Relaxed surfaces of Ca3Pt2 (C2/m)

Miller indices refer to the conventional cell with roughly a = 13.6 Å, b = 4.0 Å, c = 9.7 Å, beta = 105.7°. A slab's termination, or an adsorbate's site, needn't be the most stable one. Unless it was free, the lattice is the bulk crystal's, which may come from another functional.

A (001) slab (12 Ca and 8 Pt atoms), relaxed in r2SCAN:
20
Lattice="4.1555 0 0 -2.0778 7.0044 0 0 0 30.5004" pbc="T T F"
Ca 2.078 6.104 7.674
Ca 2.078 2.459 7.971
Pt 0 4.267 8.877
Pt 0 6.958 9.496
Ca 0 1.827 10.804
Ca 2.078 5.126 10.946
Pt 2.078 0.032 12.193
Pt 2.078 2.615 13.101
Ca 0 4.497 13.634
Ca 0 0.756 14.188
Ca 2.078 3 16.312
Ca 0 6.263 16.867
Pt 0 1.141 17.4
Pt 0 3.724 18.307
Ca 2.078 5.634 19.555
Ca 2.078 1.929 19.696
Pt 0 3.801 21.005
Pt 0 6.493 21.624
Ca 0 1.297 22.529
Ca 2.078 4.655 22.826
